PdAu2F6 (P-31m)

PdAu2F6 was derived from PdAg2F6 (P-3; itself a constructed crystal) by replacing Ag by Au.

Method
PBEsol: plane-wave DFT (our DFT code), gave the structure
HSE06: hybrid DFT (our DFT code), relaxed for itself
DD-RSH-CAM+SOC: dielectric-dependent hybrid DFT (our DFT code), at the PBEsol geometry
SevenNet-l3i5: machine-learned potential, relaxed for itself

Computing times, on virtual CPUs of a shared AMD EPYC server
Method | k-points | One run
PBEsol (our DFT code) | 7×7×7 | 30 s on 1 CPU
r2SCAN (our DFT code) | 7×7×7 | 35 s on 1 CPU
DD-RSH-CAM+SOC (our DFT code) | 4×4×4 | 2.8 min on 4 CPUs
HSE06 (our DFT code) | 7×7×7 | 48 s on 6 CPUs
HSE06 (VASP) | 6×6×6 | not given
RPA@r2SCAN (VASP) | n/a | not given
SevenNet-l3i5 | n/a | under 1 s on 1 CPU
PBEsol+DMFT (w2dynamics) | 8×8×6 | not given
One run is the wall time to compute the 9-atom cell from scratch, at fixed geometry with those k-points, plus any analysis of its bands, orbitals and charges, which differs between methods. HSE06 (VASP) takes its exact exchange from every second k-point along each axis. One run of DD-RSH-CAM+SOC (our DFT code) leaves out the run for its permittivity. The RPA's time for a cell covers about twenty starts of its program, on the primitive cell and several k-meshes, which count as one run. DMFT's k-points and times are for primitive cells, which can have fewer atoms, and one run covers its bands and all the iterations of its loop.

A machine-learned potential finds that this structure, once disturbed, distorts and gains at least 69 meV per atom. DD-RSH-CAM is a range-separated dielectric-dependent hybrid on PBE, with full exact exchange at short range and a share 1/ε∞ at long range. Its range is here the published mean, and isn't fitted. By the cell's electronic permittivity in r2SCAN, 1/ε∞ is 7.6%.

Structure
Trigonal, P-31m (No. 162), with a = 5.148 Å, c = 5.509 Å
F 6k (0, 0.6952, 0.216)
Pd 1a (0, 0, 0)
Au 2d (1/3, 2/3, 1/2)

Pd has 6 F at 1.97 Å; Au has 6 F at 2.38 Å.

Stability
At 0 K, PBEsol finds it unstable against strain, though PBEsol in the program GPAW finds no imaginary vibration at the zone centre. The RPA's numerical error is about 5 meV per atom in a crystal with a clear gap and 15 in one without, or at times three times that, so it doesn't resolve smaller differences. In RPA@r2SCAN (VASP), at the PBEsol geometry and so with some strain energy, this crystal's formation energy from the elements is −0.804 eV/atom.

Properties
Property | PBEsol | HSE06 | DD-RSH-CAM+SOC | SevenNet-l3i5
Band gap (eV) | 0.63 | 1.99 | 1.52 | n/a
Formation energy (eV/atom) | −0.855 | −0.910 | n/a | −0.954
Volume per atom (Å³) | 14.05 | 15.06 | n/a | 15.23
Harmonic-mean electron mass (m_e) | 0.859 | 1.008 | n/a | n/a
Harmonic-mean hole mass (m_e) | n/a | 4.28 | n/a | n/a
Highest TO phonon at Γ (cm⁻¹) | 510 | 547 | n/a | 357

In PBEsol the gap is indirect; the valence edge is mainly Au d and F p; the conduction edge is mainly Pd d and F p. BEEF-vdW in the program VASP has no result, as it relaxes the crystal to another structure. Dynamical mean-field theory (PBEsol+DMFT in w2dynamics; U = 5.2 eV and J = 0.7 eV on Pd d; a static U of 12 eV on F p) describes the paramagnet at 600 K. Such results depend on U and J, and some true Mott insulators stay metals. The paramagnet is a semimetal, or has a gap too narrow to survive at this temperature. It has no large unscreened d moment.